Relaxed structures from a DFT study of an As dangling bond (backed by one As, one Ga and one In) near the interface of Al2O3 on As-terminated In0.5Ga0.5As(001)

They can include metastable forms and reference structures, such as a clean host or a free molecule. Learned potentials proposed many of the starting structures, and made any amorphous part.

A reaction's end (Al58As56Ga24H4In24O81, charge +1, net moment 1 μB), relaxed in HSE06:
247
Lattice="11.849 0 0 0 11.7451 0 -0.5169 -0.4714 31.2563" pbc="T T T"
As 0.926 0.749 0.23
As 7.948 2.076 0.222
As 4.145 4.707 0.184
As 8.153 7.723 0.274
As 10.655 4.843 0.379
H 5.226 5.761 0.373
As 0.657 6.512 0.441
As 9.594 9.701 0.635
As 3.993 9.93 0.641
In 11.8 2.784 1.561
Ga 8.535 0.022 1.736
In 5.745 2.978 1.658
In 5.974 8.627 1.695
Ga 2.62 11.68 1.742
Ga 2.588 5.689 1.843
Ga 9.04 5.934 1.876
In 11.679 8.607 1.857
As 4.161 1.398 3.08
As 10.093 1.41 3.096
As 7.399 4.437 3.099
As 4.13 7.23 3.103
As 1.409 4.139 3.298
As 1.415 10.127 3.255
As 7.316 10.218 3.268
As 10.164 7.304 3.519
Ga 8.705 2.855 4.585
In 5.732 5.778 4.645
In 11.615 11.648 4.642
In 5.678 -0.057 4.68
Ga 2.861 2.794 4.714
Ga 2.821 8.682 4.685
In 11.736 5.672 4.794
Ga 8.706 8.783 4.807
As 1.434 1.32 6.116
As 7.341 1.397 6.09
As 7.292 7.261 6.15
As 4.2 4.283 6.154
As 10.04 4.251 6.161
As 1.472 7.218 6.166
As 4.144 10.175 6.151
As 10.097 10.22 6.213
Ga 8.697 -0.057 7.613
In 5.78 2.821 7.646
In 11.689 2.795 7.606
Ga 2.814 5.746 7.62
Ga 8.679 5.774 7.604
In 11.697 8.687 7.639
Ga 2.77 11.618 7.635
In 5.736 8.725 7.661
As 4.163 1.341 9.088
As 10.082 1.358 9.08
As 1.418 4.296 9.062
As 7.337 4.323 9.105
As 4.152 7.209 9.084
As 10.057 7.228 9.076
As 1.425 10.158 9.115
As 7.35 10.211 9.084
Ga 2.789 2.832 10.534
Ga 8.732 2.845 10.531
In 11.634 5.728 10.547
In 5.767 -0.102 10.603
In 11.664 -0.111 10.568
In 5.713 5.76 10.596
Ga 2.784 8.648 10.561
Ga 8.706 8.732 10.562
As 1.393 1.41 11.993
As 7.372 1.429 12.023
As 10.089 4.235 12.05
As 1.368 7.192 12.006
As 7.313 7.254 12.012
As 4.201 10.08 11.995
As 4.136 4.261 12.063
As 10.089 10.181 12.051
Ga 2.802 -0.132 13.306
Ga 8.663 5.733 13.41
Ga 8.765 -0.002 13.489
Ga 2.679 5.694 13.49
In -0.18 8.671 13.52
In -0.161 2.813 13.607
In 5.8 2.859 13.566
In 5.76 8.663 13.605
As 4.143 1.269 14.797
As 1.438 10.269 14.818
As 4.019 7.139 14.938
As 9.979 7.158 14.88
As 7.411 10.29 14.899
As 10.136 1.359 15.143
As 1.385 4.274 15.143
As 7.318 4.439 15.058
Ga 8.789 8.8 16.317
Ga 2.854 8.879 16.284
In 5.623 -0.184 16.373
Ga 2.777 2.548 16.412
Ga 8.705 2.949 16.468
In 11.526 5.804 16.494
In -0.077 -0.213 16.607
In 5.515 5.734 16.582
As 0.748 7.999 17.493
As 6.58 7.986 17.511
H 8.429 0.336 17.72
As 2.136 0.59 17.782
As 7.322 1.373 17.753
As 4.567 3.52 17.759
As 10.653 9.491 17.915
As 4.687 9.616 17.868
As 9.992 4.507 18.241
H 1.075 7.711 18.944
Al 3.003 3.947 19.446
O 9.577 -0.248 19.739
O 1.4 4.651 19.761
O 6.871 5.894 19.829
Al -0.17 3.729 19.863
Al 6.906 7.834 19.91
O -0.013 1.941 19.965
Al 8.627 5.705 19.969
Al 1.563 1.034 20.084
Al 7.456 1.731 20.181
O 6.925 9.601 20.201
O 4.492 0.34 20.321
O 8.768 7.477 20.396
Al 10.387 1.036 20.493
O 9.124 2.324 20.515
Al 8.311 10.662 20.517
O 3.813 5.154 20.57
Al 5.601 10.805 20.607
O 2.739 2.494 20.678
O 6.089 2.782 20.705
Al 4.496 1.95 20.761
O 7.1 0.157 20.933
Al 5.468 5.737 20.878
Al 2.122 5.828 21.053
O 5.441 7.501 21.093
O 1.128 -0.143 21.282
O 2.62 7.505 21.424
O 11.141 3.846 21.589
O 8.738 4.945 21.595
O 0.383 6.37 21.616
Al 9.828 8.238 21.659
O -0.32 8.868 21.858
O 9.124 9.867 21.874
Al 9.329 3.309 22.006
Al 4.13 8.303 22.015
O 4.715 10.022 22.012
O 10.489 0.723 22.273
O 6.238 5.112 22.405
Al 1.067 7.83 22.411
Al 0.638 10.38 22.368
O 4.417 2.632 22.502
Al 6.176 3.312 22.455
O 1.982 4.742 22.504
O 7.789 2.535 22.639
Al 0.185 4.962 22.63
Al 2.705 3.168 22.696
Al 7.921 5.878 22.91
O 9.259 7.155 22.981
O 1.908 9.375 23.053
Al 9.729 10.845 23.211
Al 11.411 1.827 23.319
O 1.238 2.402 23.291
Al 4.781 10.958 23.573
O 10.096 2.977 23.662
O 4.089 7.708 23.724
O 5.885 0.724 23.755
O 11.4 10.722 23.819
O 8.46 0.004 24.008
Al 7.465 1.464 24.005
O 3.53 0.491 24.114
O 1.226 7.271 24.115
O 7.078 7.018 24.243
O 6.116 3.133 24.312
O 11.439 5.145 24.318
Al 4.628 1.923 24.418
O 8.316 4.837 24.373
O 6.113 9.98 24.364
O 9.033 9.419 24.521
O 3.216 3.275 24.6
Al 8.793 7.699 24.616
Al 2.565 8.544 24.574
Al 5.381 7.165 24.779
Al 9.952 4.264 24.88
O 3.749 9.947 24.857
Al 7.694 10.429 24.943
O -0.03 1.392 25.002
Al 6.672 4.627 25.08
Al 1.532 2.38 25.182
O 5.099 5.459 25.254
Al 0.819 6.033 25.334
Al -0.128 -0.293 25.39
Al 3.011 -0.314 25.665
O 7.899 1.649 25.796
Al 3.591 4.589 25.786
O 2.485 5.889 25.949
O 9.568 6.968 25.953
Al 5.304 9.827 25.982
O 1.345 10.725 25.955
O 4.932 1.953 26.249
O 0.997 3.688 26.213
O 2.449 1.287 26.269
O 5.321 8.069 26.314
O 2.22 8.42 26.347
O 9.861 3.433 26.433
O 10.33 0.029 26.483
Al 9.524 1.648 26.586
O 7.092 10.242 26.584
Al 6.551 2.325 26.726
O 6.815 4.086 26.731
O 0.299 6.664 26.933
O 4.403 11.088 26.877
Al 10.591 7.529 27.225
O 11.146 9.224 27.277
O 3.507 3.833 27.436
Al 1.129 9.536 27.356
Al 3.5 2.017 27.51
Al 2.156 6.952 27.475
Al 1.112 3.639 27.953
Al 5.215 7.588 28.038
Al 10.619 10.804 27.98
Al 7.672 10.012 28.244
Al 9.692 3.691 28.277
Al 6.757 4.814 28.331
O 3.837 6.509 28.262
O 9.373 1.918 28.358
O 6.891 2.009 28.396
O 6.591 6.549 28.425
O 8.362 8.457 28.394
O 0.453 11.097 28.4
O 1.846 2.11 28.6
Al 4.75 11.221 28.628
O 11.355 4.091 28.65
O 8.462 4.889 28.747
O 1.694 5.264 28.69
O 1.775 8.416 28.699
O 9.039 11.102 28.702
O 10.318 6.745 28.812
O 4.705 9.119 28.785
O 4.441 1.322 28.889
Al 3.621 4.861 28.953
O 6.535 11.166 29.003
Al 8.425 6.838 29.063
Al 7.997 0.801 29.176
O 5.422 4.074 29.203
O 2.971 11.015 29.174
Al 1.548 0.448 29.336
Al -0.086 5.729 29.276
Al 3.073 9.258 29.547
Al 5.67 2.333 29.668
H 9.47 9.429 30.454

A reaction's end (Al58As56Ga24H4In24O81, charge +1, net moment 1 μB), relaxed in HSE06:
247
Lattice="11.849 0 0 0 11.7451 0 -0.5169 -0.4714 31.2563" pbc="T T T"
As 0.923 0.752 0.23
As 7.939 2.075 0.215
As 4.145 4.713 0.187
As 8.15 7.729 0.275
As 10.658 4.859 0.386
H 5.226 5.768 0.369
As 0.662 6.524 0.448
As 9.591 9.707 0.634
As 3.984 9.931 0.639
In 11.803 2.794 1.557
Ga 8.533 0.032 1.735
In 5.745 2.989 1.656
In 5.972 8.638 1.694
Ga 2.621 11.689 1.739
Ga 2.592 5.701 1.847
Ga 9.04 5.949 1.88
In 11.678 8.622 1.859
As 4.161 1.409 3.079
As 10.093 1.424 3.093
As 7.399 4.448 3.099
As 4.13 7.244 3.108
As 1.409 4.151 3.299
As 1.415 10.141 3.257
As 7.313 10.23 3.268
As 10.164 7.319 3.522
Ga 8.706 2.869 4.586
In 5.734 5.793 4.645
In 11.618 11.667 4.64
In 5.678 -0.043 4.682
Ga 2.862 2.808 4.714
Ga 2.819 8.697 4.689
In 11.737 5.687 4.796
Ga 8.704 8.799 4.807
As 1.434 1.339 6.119
As 7.34 1.414 6.092
As 4.199 4.301 6.153
As 10.039 4.269 6.162
As 1.469 7.236 6.172
As 7.291 7.278 6.152
As 4.141 10.193 6.155
As 10.097 10.239 6.207
Ga 2.77 -0.106 7.64
Ga 8.7 -0.04 7.609
In 5.778 2.841 7.646
In 11.69 2.817 7.608
Ga 2.814 5.763 7.622
Ga 8.678 5.791 7.606
In 11.691 8.711 7.641
In 5.731 8.742 7.663
As 4.16 1.367 9.093
As 10.083 1.376 9.078
As 1.417 4.319 9.067
As 7.333 4.343 9.109
As 4.147 7.228 9.089
As 10.049 7.254 9.077
As 1.416 10.185 9.118
As 7.35 10.23 9.078
Ga 2.787 2.858 10.545
Ga 8.732 2.859 10.525
In 11.636 5.764 10.542
In 5.777 -0.074 10.592
In 11.669 -0.074 10.58
In 5.712 5.784 10.603
Ga 2.77 8.669 10.558
Ga 8.691 8.749 10.568
As 1.398 1.441 12.015
As 7.377 1.448 12.03
As 10.088 4.26 12.029
As 1.361 7.22 12.02
As 7.302 7.277 12.033
As 4.202 10.107 11.966
As 10.086 10.203 12.045
As 4.133 4.29 12.073
Ga 2.823 -0.12 13.303
Ga 8.654 5.724 13.404
Ga 8.777 0.01 13.489
Ga 2.679 5.722 13.51
In -0.194 8.707 13.528
In -0.154 2.884 13.608
In 5.799 2.878 13.566
In 5.706 8.684 13.602
As 4.147 1.292 14.799
As 1.458 10.306 14.817
As 9.966 7.135 14.881
As 7.361 10.33 14.885
As 3.957 7.207 14.971
As 10.121 1.435 15.129
As 7.304 4.462 15.061
As 1.363 4.352 15.172
H 10.955 9.362 15.928
Ga 8.524 8.647 16.23
In 5.6 -0.155 16.41
Ga 2.805 2.64 16.38
Ga 2.658 8.825 16.41
In 0.078 0.061 16.53
Ga 8.72 3.025 16.505
In 5.461 5.745 16.539
In -0.204 6.03 16.6
As 10.748 9.549 17.429
As 6.486 7.969 17.557
H 8.458 0.368 17.733
As 7.344 1.401 17.745
As 4.596 3.547 17.75
As 2.238 0.675 17.808
As 4.649 9.652 17.898
As 0.822 8.025 17.976
As 10.03 4.561 18.216
Al 3.013 3.93 19.442
Al -0.171 3.71 19.846
O 1.406 4.623 19.752
O 6.895 5.888 19.842
O 9.65 11.388 19.756
O -0.016 1.917 19.947
Al 6.924 7.811 19.937
Al 8.656 5.692 19.969
Al 1.573 1.042 20.1
Al 7.445 1.727 20.17
O 6.945 9.569 20.208
O 4.476 0.326 20.338
O 8.801 7.472 20.385
Al 10.398 0.984 20.484
O 9.13 2.272 20.505
Al 8.317 10.641 20.522
Al 5.581 10.764 20.548
O 3.819 5.142 20.562
O 2.749 2.489 20.696
O 6.078 2.769 20.709
Al 4.494 1.926 20.801
O 7.097 0.138 20.879
Al 5.474 5.718 20.875
Al 2.114 5.824 21.029
O 5.451 7.479 21.101
O 1.124 -0.146 21.28
O 2.626 7.488 21.426
O 11.148 3.82 21.577
O 8.75 4.92 21.591
O 0.376 6.358 21.609
Al 9.827 8.22 21.682
O -0.327 8.861 21.856
O 9.107 9.842 21.896
Al 9.34 3.277 21.991
Al 4.133 8.286 22.011
O 4.72 10.002 21.995
O 10.494 0.699 22.272
O 6.246 5.093 22.403
Al 1.07 7.82 22.392
Al 0.635 10.37 22.364
O 4.42 2.625 22.521
Al 6.183 3.296 22.462
O 1.984 4.739 22.492
O 7.793 2.513 22.629
Al 0.187 4.945 22.618
Al 2.706 3.17 22.702
Al 7.928 5.845 22.91
O 9.244 7.134 22.988
O 1.909 9.368 23.041
Al 9.73 10.827 23.216
Al 11.417 1.808 23.312
O 1.239 2.395 23.286
Al 4.786 10.944 23.555
O 5.89 0.714 23.746
O 10.101 2.956 23.652
O 4.088 7.695 23.723
O 11.4 10.7 23.823
O 8.462 -0.014 24.012
Al 7.471 1.45 24.004
O 3.535 0.478 24.107
O 1.22 7.271 24.103
O 6.128 3.122 24.316
O 11.442 5.13 24.309
O 7.071 6.975 24.263
Al 4.63 1.911 24.417
O 8.324 4.811 24.37
O 6.113 9.967 24.357
O 9.028 9.394 24.534
O 3.21 3.264 24.601
Al 8.78 7.674 24.628
Al 2.562 8.536 24.565
Al 5.369 7.146 24.783
O 3.749 9.936 24.848
Al 9.96 4.242 24.873
Al 7.692 10.411 24.942
O -0.024 1.371 24.992
Al 6.674 4.63 25.079
Al 1.531 2.364 25.181
O 5.088 5.441 25.256
Al 0.811 6.039 25.319
Al -0.127 -0.309 25.39
Al 3.013 -0.327 25.658
O 7.9 1.637 25.794
Al 3.582 4.575 25.787
O 2.472 5.873 25.942
O 9.561 6.947 25.961
Al 5.3 9.814 25.974
O 1.347 10.712 25.954
O 4.931 1.944 26.246
O 0.989 3.66 26.217
O 2.451 1.272 26.265
O 5.315 8.057 26.313
O 2.219 8.407 26.34
O 9.864 3.417 26.429
O 10.332 0.019 26.482
Al 9.522 1.634 26.587
O 7.086 10.227 26.581
Al 6.551 2.322 26.717
O 6.817 4.083 26.729
O 0.295 6.659 26.921
O 4.402 11.074 26.872
Al 10.589 7.517 27.226
O 11.143 9.212 27.274
O 3.501 3.821 27.436
Al 1.128 9.522 27.351
Al 3.496 2.005 27.507
Al 2.148 6.939 27.468
Al 1.105 3.624 27.953
Al 5.208 7.577 28.037
Al 10.616 10.791 27.978
Al 7.669 10 28.241
Al 9.688 3.682 28.27
Al 6.754 4.807 28.331
O 3.831 6.496 28.256
O 9.368 1.909 28.357
O 6.887 1.999 28.387
O 6.587 6.542 28.429
O 8.365 8.448 28.392
O 0.449 11.084 28.401
O 1.843 2.097 28.599
Al 4.747 11.208 28.624
O 11.348 4.077 28.655
O 8.459 4.88 28.748
O 1.685 5.253 28.69
O 1.772 8.405 28.694
O 9.035 11.093 28.697
O 10.32 6.734 28.815
O 4.7 9.107 28.786
O 4.438 1.31 28.886
Al 3.614 4.851 28.951
O 6.533 11.155 29
Al 8.425 6.829 29.062
Al 7.991 0.792 29.169
O 5.417 4.064 29.2
O 2.967 11.005 29.17
Al 1.545 0.437 29.333
Al -0.092 5.712 29.289
Al 3.067 9.248 29.544
Al 5.668 2.322 29.66
H 9.466 9.434 30.454
